Relaxed surfaces of Mo3Mn (P4/mmm)

Miller indices refer to the conventional cell with roughly a = 3.1 Å, c = 12.3 Å. A slab's termination, or an adsorbate's site, needn't be the most stable one. Unless it was free, the lattice is the bulk crystal's, which may come from another functional.

A (001) slab (2 Mn and 6 Mo atoms, net moment 4.5 μB), relaxed in r2SCAN with the first 4 atoms held:
8
Lattice="3.132 0 0 0 3.132 0 0 0 25.3563" pbc="T T F"
Mo 0 0 10.29
Mo 1.566 1.566 11.818
Mo 0 0 13.407
Mo 1.566 1.566 14.996
Mo 0 0 7.497
Mn 1.566 1.566 8.722
Mo 0 0 16.541
Mn 1.566 1.566 18.109

A (110) slab (10 Mn and 30 Mo atoms, net moment 19.2 μB), relaxed in r2SCAN:
40
Lattice="4.4294 0 0 0 12.2341 0 0 0 23.4387" pbc="T T F"
Mo 2.215 0 7.309
Mo 2.215 3.079 7.323
Mo 2.215 9.155 7.323
Mn 0 1.482 7.402
Mo 0 4.546 7.356
Mo 2.215 6.117 7.353
Mo 0 7.688 7.356
Mn 0 10.752 7.402
Mo 0 0 9.544
Mn 2.215 1.462 9.457
Mo 0 3.038 9.488
Mo 2.215 4.53 9.496
Mo 0 6.117 9.475
Mo 2.215 7.704 9.496
Mo 0 9.196 9.488
Mn 2.215 10.772 9.457
Mo 2.215 0 11.719
Mn 0 1.459 11.719
Mo 2.215 2.995 11.719
Mo 0 4.53 11.719
Mo 2.215 6.117 11.719
Mo 0 7.704 11.719
Mo 2.215 9.239 11.719
Mn 0 10.776 11.719
Mo 0 0 13.894
Mo 2.215 4.53 13.943
Mo 2.215 7.704 13.943
Mn 2.215 1.462 13.981
Mo 0 3.038 13.951
Mo 0 6.117 13.964
Mo 0 9.196 13.951
Mn 2.215 10.772 13.981
Mn 0 1.482 16.037
Mn 0 10.752 16.037
Mo 2.215 0 16.13
Mo 2.215 3.079 16.116
Mo 0 4.546 16.083
Mo 2.215 6.117 16.086
Mo 0 7.688 16.083
Mo 2.215 9.155 16.116

A (104) slab (10 Mn and 30 Mo atoms, net moment 20.1 μB), relaxed in r2SCAN:
40
Lattice="3.132 0 0 0 17.5108 0 0 0 23.4352" pbc="T T F"
Mo 0 2.184 7.347
Mo 0 15.141 7.347
Mo 1.566 4.331 7.398
Mo 0 6.526 7.411
Mo 1.566 8.77 7.409
Mo 0 10.771 7.374
Mn 1.566 17.36 7.363
Mn 1.566 12.977 7.479
Mn 1.566 15.163 9.395
Mo 1.566 2.064 9.465
Mo 0 4.29 9.528
Mo 0 17.367 9.504
Mo 1.566 6.523 9.584
Mo 0 8.691 9.552
Mn 1.566 10.87 9.592
Mo 0 12.973 9.55
Mo 0 2.033 11.718
Mo 0 10.788 11.718
Mn 1.566 12.933 11.663
Mo 0 15.121 11.663
Mo 1.566 17.311 11.657
Mo 1.566 4.265 11.778
Mo 0 6.456 11.772
Mn 1.566 8.644 11.773
Mn 1.566 10.707 13.844
Mo 0 4.21 13.932
Mo 0 8.604 13.885
Mo 0 12.885 13.883
Mo 1.566 15.054 13.851
Mo 0 17.287 13.907
Mo 1.566 2.002 13.97
Mn 1.566 6.414 14.04
Mn 1.566 8.6 15.957
Mo 1.566 12.807 16.026
Mo 0 15.051 16.024
Mo 1.566 17.246 16.038
Mo 0 1.881 16.088
Mn 1.566 4.217 16.073
Mo 0 6.436 16.088
Mo 0 10.805 16.061

A (103) slab (10 Mn and 30 Mo atoms, net moment 21.5 μB), relaxed in r2SCAN with the first 15 atoms held:
40
Lattice="3.132 0 0 0 15.4259 0 0 0 26.6974" pbc="T T F"
Mn 1.566 9.905 11.247
Mo 0 7.795 11.601
Mn 1.566 5.685 11.956
Mo 0 3.508 12.258
Mo 1.566 1.342 12.57
Mo 0 14.554 12.843
Mo 1.566 12.34 13.117
Mo 0 10.174 13.429
Mn 1.566 7.997 13.731
Mo 0 5.887 14.085
Mn 1.566 3.777 14.439
Mo 0 1.6 14.742
Mo 1.566 14.861 15.054
Mo 0 12.646 15.327
Mo 1.566 10.432 15.601
Mo 0 7.487 7.588
Mo 1.566 5.266 7.717
Mo 0 3.009 7.929
Mo 1.566 0.792 8.218
Mo 0 14.113 8.474
Mn 1.566 11.775 8.776
Mo 0 9.454 9.015
Mo 0 5.409 9.744
Mn 1.566 7.505 9.681
Mo 1.566 3.246 10.086
Mo 0 1.051 10.342
Mo 1.566 14.25 10.599
Mo 0 12.073 10.913
Mo 0 8.29 15.932
Mn 1.566 6.131 16.2
Mo 0 4.052 16.513
Mn 1.566 1.872 16.949
Mo 0 15.059 17.23
Mo 1.566 12.882 17.486
Mo 0 10.743 17.754
Mo 1.566 8.494 18.066
Mo 0 6.532 18.389
Mn 1.566 4.353 18.549
Mo 0 2.27 18.983
Mn 1.566 0.119 19.288

A (214) slab (18 Mn and 54 Mo atoms, net moment 37.7 μB), relaxed in r2SCAN:
72
Lattice="7.0034 0 0 2.8014 13.456 0 0 0 24.8275" pbc="T T F"
Mn 6.106 2.188 7.344
Mn 4.726 12.278 7.3
Mo 7.677 8.991 7.442
Mo 2.702 10.605 7.397
Mo 3.746 0.782 7.544
Mo 3.521 5.512 7.516
Mo 5.575 7.287 7.48
Mo 1.453 3.688 7.655
Mo 1.474 1.304 8.501
Mo 2.795 7.856 8.538
Mo 4.85 9.611 8.539
Mo 6.961 11.271 8.515
Mn 9.047 13.014 8.509
Mo 5.703 4.54 8.572
Mo 7.717 6.157 8.569
Mn 3.717 2.874 8.772
Mo 7.039 8.498 9.823
Mo 9.105 10.227 9.811
Mo 4.188 11.949 9.802
Mn 3.585 0.095 9.899
Mo 5.699 1.76 9.857
Mo 2.852 5.102 9.857
Mo 4.949 6.775 9.886
Mn 0.719 3.447 10.039
Mn 0.725 0.703 11.13
Mo 2.799 2.336 11.114
Mo 7.033 5.699 11.13
Mo 4.216 9.081 11.112
Mo 6.31 10.794 11.077
Mo 8.428 12.45 11.107
Mn 4.926 3.977 11.182
Mo 2.121 7.355 11.159
Mn 4.884 1.289 12.348
Mo 7.003 2.916 12.414
Mo 4.209 6.261 12.433
Mo 8.404 9.644 12.414
Mo 3.505 11.36 12.369
Mo 5.595 13.027 12.395
Mn 2.119 4.544 12.479
Mo 6.3 7.928 12.458
Mn 2.077 1.855 13.646
Mo 6.974 0.133 13.698
Mo 4.205 3.496 13.713
Mn 6.278 5.129 13.698
Mo 8.381 6.838 13.721
Mo 5.589 10.207 13.715
Mo 7.684 11.933 13.669
Mo 3.495 8.494 13.751
Mn 6.284 2.385 14.789
Mn 3.418 5.737 14.929
Mo 4.856 12.514 14.941
Mo 4.151 0.73 14.97
Mo 1.305 4.072 14.971
Mo 5.617 7.339 15.025
Mo 7.703 9.061 15.016
Mo 2.766 10.79 15.005
Mn 3.287 2.958 16.055
Mo 1.301 1.292 16.256
Mo 5.529 4.528 16.327
Mn 7.761 6.275 16.319
Mo 2.844 8.017 16.312
Mo 4.954 9.677 16.289
Mo 7.01 11.432 16.29
Mo 9.091 13.131 16.259
Mo 5.55 2.144 17.173
Mo 3.483 0.32 17.312
Mo 3.258 5.05 17.283
Mo 4.23 12.001 17.348
Mo 7.103 8.683 17.431
Mo 9.131 10.297 17.386
Mn 0.897 3.644 17.483
Mn 5.079 7.01 17.527

A (118) slab (18 Mn and 54 Mo atoms, net moment 42.3 μB), relaxed in r2SCAN:
72
Lattice="4.4294 0 0 0 21.5309 0 0 0 24.7649" pbc="T T F"
Mn 0 14.791 7.252
Mn 0 20.421 7.304
Mo 0 1.729 7.452
Mo 0 4.378 7.485
Mo 0 7.09 7.538
Mo 0 9.708 7.52
Mo 0 12.192 7.481
Mo 0 17.419 7.771
Mn 2.215 13.368 8.546
Mo 2.215 16.142 8.481
Mn 2.215 18.875 8.496
Mo 2.215 21.5 8.505
Mo 2.215 2.604 8.576
Mo 2.215 5.281 8.582
Mo 2.215 10.624 8.616
Mo 2.215 7.993 8.661
Mo 0 0.781 9.803
Mo 0 14.282 9.759
Mo 0 19.596 9.794
Mo 0 3.523 9.852
Mo 0 6.242 9.938
Mo 0 8.938 9.905
Mn 0 11.66 9.904
Mn 0 16.862 10.033
Mn 2.215 15.057 11.016
Mo 2.215 17.764 11.031
Mo 2.215 1.677 11.129
Mo 2.215 12.401 11.082
Mo 2.215 20.49 11.056
Mo 2.215 4.394 11.188
Mo 2.215 7.079 11.158
Mn 2.215 9.78 11.188
Mn 0 13.273 12.247
Mo 0 15.938 12.348
Mo 0 18.652 12.332
Mo 0 2.541 12.433
Mo 0 5.255 12.417
Mo 0 10.596 12.382
Mo 0 21.362 12.382
Mn 0 7.919 12.518
Mn 2.215 11.412 13.577
Mo 2.215 14.113 13.607
Mo 2.215 16.799 13.577
Mo 2.215 19.516 13.636
Mo 2.215 0.702 13.709
Mo 2.215 3.429 13.734
Mn 2.215 6.135 13.749
Mo 2.215 8.791 13.683
Mn 0 4.331 14.732
Mo 0 14.951 14.827
Mn 0 9.533 14.861
Mo 0 12.255 14.86
Mo 0 17.67 14.912
Mo 0 1.597 14.971
Mo 0 6.911 15.006
Mo 0 20.411 14.962
Mo 2.215 10.569 16.149
Mo 2.215 13.2 16.104
Mn 2.215 7.825 16.219
Mo 2.215 15.912 16.183
Mo 2.215 18.589 16.189
Mn 2.215 2.317 16.269
Mo 2.215 5.051 16.284
Mo 2.215 21.224 16.26
Mo 0 3.773 16.994
Mo 0 11.484 17.245
Mo 0 14.103 17.227
Mo 0 9.001 17.284
Mo 0 16.815 17.279
Mo 0 19.463 17.313
Mn 0 0.772 17.461
Mn 0 6.402 17.513

A (102) slab (8 Mn and 24 Mo atoms, net moment 19.3 μB), relaxed in r2SCAN:
32
Lattice="3.132 0 0 0 13.7445 0 0 0 25.6783" pbc="T T F"
Mo 0 8.403 7.593
Mn 1.566 12.772 7.957
Mo 1.566 6.276 8.107
Mo 0 10.577 8.649
Mo 0 4.06 8.709
Mo 1.566 1.957 9.309
Mn 1.566 8.801 9.695
Mo 0 13.614 9.929
Mo 0 6.743 10.087
Mn 1.566 11.514 10.679
Mo 1.566 4.668 10.792
Mo 0 2.568 11.418
Mo 0 9.456 11.514
Mo 1.566 0.475 12.077
Mn 1.566 7.374 12.206
Mo 0 12.19 12.793
Mo 0 5.307 12.886
Mn 1.566 10.123 13.472
Mo 1.566 3.277 13.602
Mo 0 8.041 14.165
Mo 0 1.184 14.26
Mo 1.566 12.829 14.886
Mn 1.566 5.983 15
Mo 0 10.754 15.591
Mo 0 3.883 15.749
Mn 1.566 8.696 15.983
Mo 1.566 1.796 16.37
Mo 0 6.92 17.03
Mo 0 13.437 16.969
Mo 1.566 11.221 17.571
Mn 1.566 4.725 17.721
Mo 0 9.094 18.085

A (101) slab (16 Mn and 48 Mo atoms, net moment 39.3 μB), relaxed in r2SCAN:
64
Lattice="6.2641 0 0 0 12.6286 0 0 0 26.7167" pbc="T T F"
Mo 0 5.981 7.548
Mn 1.593 0.908 7.697
Mn 4.671 0.908 7.697
Mo 0 9.226 8.258
Mo 3.132 9.15 8.278
Mo 1.52 4.087 8.456
Mo 4.744 4.087 8.456
Mo 3.132 11.515 8.823
Mo 0 11.532 8.851
Mo 1.541 7.141 9.178
Mo 4.723 7.141 9.178
Mo 0 2.224 9.404
Mo 3.132 2.193 9.445
Mo 0 5.155 10.342
Mo 3.132 5.172 10.267
Mn 1.589 10.001 10.26
Mn 4.675 10.001 10.26
Mn 1.596 0.266 10.623
Mn 4.668 0.266 10.623
Mo 0 8.116 11.077
Mo 3.132 8.123 11.137
Mo 1.567 3.227 11.415
Mo 4.697 3.227 11.415
Mo 0 11.081 11.888
Mo 3.132 11.096 11.903
Mo 1.569 6.277 12.256
Mo 4.695 6.277 12.256
Mo 0 1.399 12.527
Mo 3.132 1.392 12.569
Mn 1.576 9.223 13.017
Mn 4.688 9.223 13.017
Mo 3.132 4.379 13.34
Mo 0 4.366 13.377
Mn 1.556 12.151 13.7
Mn 4.708 12.151 13.7
Mo 0 7.353 14.148
Mo 3.132 7.346 14.19
Mo 1.563 2.468 14.461
Mo 4.701 2.468 14.461
Mo 0 10.278 14.813
Mo 3.132 10.293 14.829
Mo 1.565 5.518 15.302
Mo 4.699 5.518 15.302
Mo 0 0.622 15.58
Mo 3.132 0.629 15.639
Mn 1.536 8.479 16.094
Mn 4.728 8.479 16.094
Mo 0 3.572 16.449
Mo 3.132 3.59 16.375
Mn 1.543 11.372 16.456
Mn 4.721 11.372 16.456
Mo 3.132 6.521 17.313
Mo 0 6.552 17.272
Mo 1.591 1.604 17.538
Mo 4.673 1.604 17.538
Mo 3.132 9.841 17.866
Mo 0 9.858 17.893
Mo 1.612 4.658 18.26
Mo 4.652 4.658 18.26
Mo 0 12.223 18.438
Mo 3.132 12.147 18.459
Mn 1.539 7.837 19.019
Mn 4.725 7.837 19.019
Mo 3.132 2.764 19.168

A (111) slab (20 Mn and 60 Mo atoms, net moment 43.8 μB), relaxed in r2SCAN:
80
Lattice="8.8587 0 0 2.2147 12.4329 0 0 0 25.4763" pbc="T T F"
Mn 2.323 1.479 7.609
Mn 6.56 1.485 7.62
Mo 8.861 2.949 7.926
Mo 4.438 3.125 7.884
Mo 2.238 12.128 7.884
Mo 2.188 4.469 8.17
Mo 6.675 4.477 8.175
Mo 8.85 6.013 8.437
Mo 4.443 6.068 8.448
Mo 2.211 7.537 8.728
Mo 6.646 7.59 8.707
Mo 4.363 9.075 8.973
Mo 8.921 9.052 8.977
Mn 6.658 10.625 9.161
Mn 2.186 10.363 9.427
Mo 4.255 11.951 9.421
Mo 9.036 11.967 9.437
Mn 4.432 1.005 9.573
Mn 8.857 1.216 9.834
Mo 2.228 2.565 9.986
Mo 6.636 2.568 10
Mo 4.436 4.081 10.248
Mo 8.856 4.095 10.28
Mo 2.213 5.625 10.529
Mo 6.649 5.639 10.529
Mo 4.43 7.19 10.831
Mo 8.858 7.192 10.844
Mo 6.646 8.664 11.05
Mo 2.21 8.639 11.13
Mn 4.476 10.18 11.444
Mn 8.811 10.183 11.462
Mo 2.225 11.619 11.611
Mo 6.636 11.656 11.575
Mn 2.221 0.638 11.899
Mn 6.637 0.629 11.936
Mo 4.436 2.184 12.147
Mo 8.854 2.183 12.21
Mo 2.219 3.676 12.439
Mo 6.642 3.673 12.455
Mo 4.432 5.232 12.735
Mo 8.856 5.229 12.741
Mo 2.211 6.784 13.037
Mo 6.646 6.788 13.021
Mo 4.434 8.277 13.266
Mo 8.852 8.276 13.33
Mn 6.651 9.831 13.54
Mn 2.208 9.822 13.578
Mo 8.867 11.237 13.902
Mo 4.419 11.274 13.865
Mn 4.477 0.277 14.014
Mn 8.813 0.281 14.032
Mo 2.22 1.821 14.346
Mo 6.643 1.796 14.427
Mo 4.431 3.269 14.632
Mo 8.858 3.271 14.645
Mo 2.216 4.836 14.947
Mo 6.639 4.822 14.947
Mo 4.432 6.365 15.196
Mo 8.853 6.379 15.229
Mo 2.201 7.895 15.49
Mo 6.652 7.892 15.476
Mn 4.431 9.245 15.642
Mn 8.856 9.455 15.904
Mn 2.243 0.098 16.049
Mo 6.467 10.926 16.039
Mo 2.389 10.942 16.055
Mn 8.844 12.269 16.316
Mo 4.367 1.408 16.499
Mo 8.925 1.386 16.504
Mo 2.218 2.924 16.748
Mo 6.642 2.87 16.77
Mo 4.438 4.448 17.039
Mo 8.845 4.392 17.028
Mo 2.242 5.991 17.306
Mo 6.613 5.984 17.301
Mo 4.427 7.512 17.55
Mo 8.85 7.336 17.592
Mo 4.406 10.766 17.592
Mn 2.106 8.982 17.867
Mn 6.728 8.975 17.856

A (112) slab (10 Mn and 30 Mo atoms, net moment 19.7 μB), relaxed in r2SCAN:
40
Lattice="4.4294 0 0 0 13.0112 0 0 0 24.9524" pbc="T T F"
Mo 0 8.68 7.535
Mo 0 3.586 7.977
Mn 2.215 10.122 7.983
Mo 2.215 4.978 8.424
Mo 0 11.502 8.356
Mo 0 6.518 8.838
Mn 2.215 12.823 8.95
Mo 2.215 7.861 9.247
Mo 0 1.371 9.329
Mo 2.215 2.728 9.81
Mn 0 9.402 9.871
Mo 0 4.235 10.354
Mo 2.215 10.699 10.44
Mo 2.215 5.698 10.912
Mn 0 12.123 10.875
Mo 2.215 0.58 11.418
Mo 0 7.151 11.396
Mo 0 1.999 11.901
Mn 2.215 8.573 11.956
Mo 2.215 3.49 12.476
Mo 0 9.995 12.476
Mn 2.215 11.418 12.997
Mo 0 4.981 13.051
Mo 2.215 6.399 13.534
Mo 0 12.84 13.557
Mo 2.215 1.281 14.04
Mn 0 7.868 14.078
Mo 2.215 9.292 14.512
Mo 0 2.744 14.598
Mo 2.215 4.252 15.142
Mn 0 10.589 15.081
Mo 0 5.609 15.623
Mo 2.215 12.13 15.705
Mn 2.215 7.168 16.002
Mo 0 0.461 16.114
Mo 2.215 2.002 16.528
Mo 0 8.489 16.597
Mo 0 3.394 16.976
Mn 2.215 9.869 16.97
Mo 0 11.311 17.417

A (113) slab (24 Mn and 72 Mo atoms, net moment 56.3 μB), relaxed in r2SCAN:
96
Lattice="4.4294 0 0 0 27.8436 0 0 0 26.2572" pbc="T T F"
Mo 0 5.176 7.728
Mo 2.215 18.975 7.71
Mo 0 27.46 7.686
Mn 2.215 1.451 7.943
Mo 2.215 24.344 7.94
Mn 2.215 12.255 8.09
Mn 0 14.99 8.072
Mo 2.215 6.51 8.424
Mo 0 20.283 8.352
Mo 0 10.556 8.498
Mo 0 2.768 8.708
Mo 2.215 16.605 8.731
Mn 0 25.221 8.685
Mo 2.215 21.783 8.945
Mo 2.215 26.758 8.926
Mo 0 7.921 9.083
Mo 2.215 4.036 9.402
Mo 0 17.862 9.403
Mo 0 12.756 9.558
Mo 0 22.989 9.604
Mo 2.215 9.308 9.679
Mn 2.215 14.296 9.881
Mn 0 0.359 9.956
Mo 0 5.423 10.183
Mo 2.215 19.281 10.155
Mn 2.215 24.436 10.442
Mo 2.215 1.604 10.605
Mo 0 15.482 10.677
Mn 0 10.391 10.884
Mo 2.215 11.709 10.92
Mo 0 20.651 10.911
Mo 2.215 6.778 10.979
Mo 0 25.764 11.06
Mo 0 2.972 11.35
Mo 2.215 16.853 11.365
Mo 2.215 22.009 11.558
Mo 0 8.079 11.701
Mn 2.215 27.05 11.777
Mo 2.215 4.315 12.14
Mn 0 13.071 12.115
Mo 0 18.236 12.146
Mn 0 23.372 12.424
Mn 2.215 9.417 12.532
Mo 0 0.571 12.597
Mo 2.215 14.422 12.622
Mo 2.215 19.623 12.913
Mo 0 5.701 12.966
Mo 2.215 24.683 13.028
Mo 0 10.74 13.229
Mo 2.215 1.879 13.292
Mo 0 15.801 13.344
Mo 0 21.002 13.635
Mo 2.215 7.009 13.66
Mn 0 26.007 13.726
Mn 2.215 12.051 13.833
Mo 0 3.265 14.117
Mo 2.215 17.188 14.112
Mn 2.215 22.353 14.142
Mn 0 8.374 14.48
Mo 2.215 27.345 14.556
Mo 0 13.415 14.699
Mo 2.215 4.608 14.907
Mo 0 18.57 14.892
Mo 2.215 9.66 15.197
Mo 0 0.802 15.278
Mo 2.215 14.773 15.347
Mo 0 23.715 15.337
Mn 2.215 25.032 15.373
Mo 2.215 19.942 15.58
Mo 0 5.976 15.653
Mn 0 10.987 15.816
Mo 2.215 2.158 16.074
Mo 0 16.143 16.102
Mn 2.215 7.221 16.301
Mn 0 21.128 16.376
Mo 0 26.116 16.578
Mo 2.215 12.435 16.653
Mo 2.215 22.668 16.699
Mo 0 3.544 16.855
Mo 2.215 17.562 16.854
Mo 2.215 27.503 17.174
Mo 0 8.666 17.331
Mo 0 13.64 17.312
Mo 2.215 4.812 17.549
Mo 0 18.819 17.526
Mn 2.215 10.203 17.573
Mo 0 1.071 17.833
Mo 2.215 24.868 17.759
Mo 2.215 15.141 17.905
Mn 2.215 20.434 18.185
Mn 0 23.169 18.167
Mn 0 6.129 18.314
Mo 0 11.08 18.317
Mo 2.215 2.405 18.529
Mo 0 16.449 18.547
Mo 2.215 7.964 18.571

A (100) slab (8 Mn and 24 Mo atoms, net moment 16.6 μB), relaxed in r2SCAN with the first 16 atoms held:
32
Lattice="3.132 0 0 0 12.2341 0 0 0 25.5421" pbc="T T F"
Mo 0 0 10.422
Mo 0 3 10.422
Mo 0 6.117 10.422
Mo 0 9.234 10.422
Mn 1.566 1.458 11.988
Mo 1.566 4.528 11.988
Mo 1.566 7.706 11.988
Mn 1.566 10.776 11.988
Mo 0 0 13.554
Mo 0 3 13.554
Mo 0 6.117 13.554
Mo 0 9.234 13.554
Mn 1.566 1.458 15.12
Mo 1.566 4.528 15.12
Mo 1.566 7.706 15.12
Mn 1.566 10.776 15.12
Mo 0 0 7.349
Mo 0 2.55 7.442
Mo 0 9.684 7.442
Mo 0 6.117 7.462
Mo 1.566 4.507 8.761
Mo 1.566 7.727 8.761
Mn 1.566 1.463 9.033
Mn 1.566 10.771 9.033
Mo 0 0 16.745
Mo 0 6.117 16.744
Mo 0 3.061 16.775
Mo 0 9.173 16.775
Mo 1.566 4.486 18.117
Mo 1.566 7.748 18.117
Mn 1.566 1.439 18.317
Mn 1.566 10.795 18.317

A (203) slab (16 Mn and 48 Mo atoms, net moment 35.9 μB), relaxed in r2SCAN with the first 24 atoms held:
64
Lattice="3.132 0 0 0 26.2102 0 0 0 26.1142" pbc="T T F"
Mo 0 18.254 10.945
Mn 1.566 23.165 11.153
Mo 0 1.678 11.289
Mo 1.566 6.633 11.515
Mo 0 11.421 11.676
Mo 1.566 16.209 11.837
Mo 0 21.164 12.062
Mn 1.566 25.887 12.198
Mo 0 4.588 12.407
Mn 1.566 9.499 12.615
Mo 0 14.222 12.751
Mo 1.566 19.177 12.977
Mo 0 23.965 13.138
Mo 1.566 2.543 13.299
Mo 0 7.497 13.524
Mn 1.566 12.22 13.66
Mo 0 17.131 13.869
Mn 1.566 22.042 14.077
Mo 0 0.555 14.213
Mo 1.566 5.51 14.438
Mo 0 10.298 14.6
Mo 1.566 15.086 14.761
Mo 0 20.041 14.986
Mn 1.566 24.764 15.122
Mo 0 0.348 7.565
Mo 1.566 4.712 7.605
Mo 0 9.959 7.896
Mn 1.566 14.392 7.871
Mo 0 19.375 8.193
Mn 1.566 24.28 8.233
Mo 0 2.82 8.328
Mo 1.566 7.906 8.612
Mo 0 12.26 8.731
Mo 1.566 17.435 8.926
Mo 0 22.169 9.071
Mn 1.566 0.737 9.394
Mo 0 5.731 9.4
Mo 0 15.399 9.757
Mn 1.566 10.583 9.931
Mo 1.566 20.318 10.05
Mo 0 25.047 10.205
Mo 1.566 3.661 10.404
Mo 0 8.582 10.562
Mn 1.566 13.383 10.688
Mo 0 3.485 15.326
Mn 1.566 8.338 15.584
Mo 0 13.125 15.707
Mo 1.566 18.047 15.884
Mo 0 22.894 16.103
Mo 1.566 1.436 16.221
Mn 1.566 11.139 16.338
Mo 0 6.336 16.521
Mo 0 15.953 16.841
Mn 1.566 20.921 16.952
Mo 0 25.82 17.187
Mo 1.566 4.313 17.358
Mo 0 9.459 17.545
Mo 1.566 13.794 17.662
Mo 0 18.776 17.971
Mn 1.566 23.766 17.991
Mo 0 2.393 18.091
Mn 1.566 7.335 18.415
Mo 0 11.741 18.381
Mo 1.566 17.013 18.665

A (210) slab (16 Mn and 48 Mo atoms, net moment 37.2 μB), relaxed in r2SCAN:
64
Lattice="7.0034 0 0 0 12.2341 0 0 0 25.7855" pbc="T T F"
Mn 0.392 1.611 7.338
Mo 0.833 7.682 7.485
Mo 2.682 3.101 8.111
Mo 2.809 6.14 8.093
Mo 2.718 9.174 8.109
Mo 2.286 11.967 8.277
Mn 4.855 10.794 8.628
Mn 4.749 1.439 8.661
Mo 4.88 4.54 8.713
Mo 4.835 7.74 8.692
Mo 0.011 6.171 9.323
Mo 0.114 9.326 9.298
Mo 0.062 12.13 9.331
Mo 6.939 3.067 9.372
Mn 2.146 1.542 10.095
Mo 2.074 4.563 10.064
Mo 2.126 7.701 10.134
Mn 2.257 10.712 10.319
Mo 4.211 3.063 10.751
Mo 4.231 6.116 10.75
Mo 4.266 9.18 10.768
Mo 4.222 12.227 10.771
Mn 6.304 1.465 11.461
Mo 6.317 4.542 11.496
Mo 6.331 7.699 11.467
Mn 6.273 10.759 11.566
Mo 1.396 3.021 12.182
Mo 1.404 6.114 12.21
Mo 1.411 9.201 12.232
Mo 1.383 12.228 12.167
Mn 3.489 1.456 12.858
Mo 3.482 4.538 12.877
Mo 3.522 7.696 12.909
Mn 3.515 10.778 12.928
Mo 5.621 0.006 13.618
Mo 5.593 3.033 13.553
Mo 5.6 6.12 13.575
Mo 5.607 9.213 13.603
Mn 0.731 1.475 14.219
Mo 0.672 4.535 14.319
Mo 0.686 7.692 14.29
Mn 0.699 10.769 14.324
Mo 2.782 0.007 15.015
Mo 2.738 3.054 15.017
Mo 2.773 6.118 15.035
Mo 2.792 9.172 15.035
Mn 4.747 1.522 15.467
Mo 4.878 4.533 15.651
Mo 4.929 7.671 15.722
Mn 4.857 10.693 15.691
Mo 0.064 9.168 16.413
Mo 6.942 0.104 16.454
Mo 6.89 2.908 16.488
Mo 6.993 6.063 16.463
Mo 2.168 4.494 17.094
Mo 2.123 7.694 17.072
Mn 2.254 10.795 17.124
Mn 2.149 1.44 17.157
Mo 4.717 0.267 17.508
Mo 4.285 3.06 17.676
Mo 4.194 6.094 17.692
Mo 4.322 9.134 17.675
Mo 6.17 4.552 18.3
Mn 6.611 10.623 18.447

A (201) slab (14 Mn and 42 Mo atoms, net moment 30.6 μB), relaxed in r2SCAN with the first 22 atoms held:
56
Lattice="3.132 0 0 0 24.6678 0 0 0 25.2516" pbc="T T F"
Mo 0 20.896 10.591
Mn 1.566 10.093 10.786
Mo 0 23.872 10.972
Mn 1.566 12.985 11.157
Mo 0 2.181 11.352
Mo 1.566 16.03 11.546
Mo 0 5.272 11.748
Mo 1.566 19.183 11.95
Mo 0 8.364 12.144
Mn 1.566 22.228 12.34
Mo 0 11.34 12.525
Mn 1.566 0.452 12.71
Mo 0 14.316 12.906
Mo 1.566 3.497 13.1
Mo 0 17.407 13.302
Mo 1.566 6.65 13.503
Mo 0 20.499 13.697
Mn 1.566 9.695 13.893
Mo 0 23.475 14.078
Mn 1.566 12.587 14.263
Mo 0 1.783 14.459
Mo 1.566 15.632 14.653
Mo 1.566 7.349 7.494
Mn 1.566 10.466 7.685
Mo 0 21.649 7.656
Mo 0 23.93 7.913
Mn 1.566 13.373 8.016
Mo 0 2.536 8.374
Mo 0 5.654 8.637
Mo 1.566 16.443 8.585
Mo 1.566 19.767 8.857
Mo 0 8.676 8.979
Mo 0 11.745 9.371
Mn 1.566 0.86 9.492
Mn 1.566 22.648 9.523
Mo 0 14.823 9.717
Mo 1.566 3.889 9.948
Mo 0 17.861 10.121
Mo 1.566 7.023 10.437
Mo 0 4.833 14.853
Mo 1.566 18.781 15.108
Mo 0 7.857 15.297
Mn 1.566 0.071 15.525
Mn 1.566 21.819 15.531
Mo 0 10.917 15.666
Mo 0 13.979 16.085
Mo 1.566 3.018 16.267
Mo 0 17.003 16.428
Mo 1.566 6.11 16.636
Mo 0 20.148 16.679
Mn 1.566 9.232 16.966
Mo 0 23.42 17.142
Mo 0 1 17.417
Mn 1.566 12.163 17.366
Mo 1.566 15.312 17.576
Mo 0 4.424 17.754

A (001) slab (6 Mn and 18 Mo atoms, net moment 14.2 μB), relaxed in r2SCAN with the first 12 atoms held:
24
Lattice="4.4294 0 0 2.2147 6.644 0 0 0 25.3563" pbc="T T F"
Mo 0 0 10.29
Mo 2.215 2.215 10.29
Mo 4.429 4.429 10.29
Mo 2.215 0 11.818
Mo 4.429 2.215 11.818
Mo 2.215 4.429 11.818
Mo 0 0 13.407
Mo 2.215 2.215 13.407
Mo 4.429 4.429 13.407
Mo 2.215 0 14.996
Mo 4.429 2.215 14.996
Mo 2.215 4.429 14.996
Mo 0 0 7.383
Mo 2.215 2.546 7.619
Mo 4.429 4.098 7.619
Mn 2.215 0 8.646
Mn 4.429 1.99 8.8
Mn 2.215 4.654 8.8
Mo 0 0 16.545
Mo 2.215 2.209 16.532
Mo 4.429 4.436 16.532
Mn 2.215 0 18.107
Mn 4.429 2.216 18.103
Mn 2.215 4.428 18.103
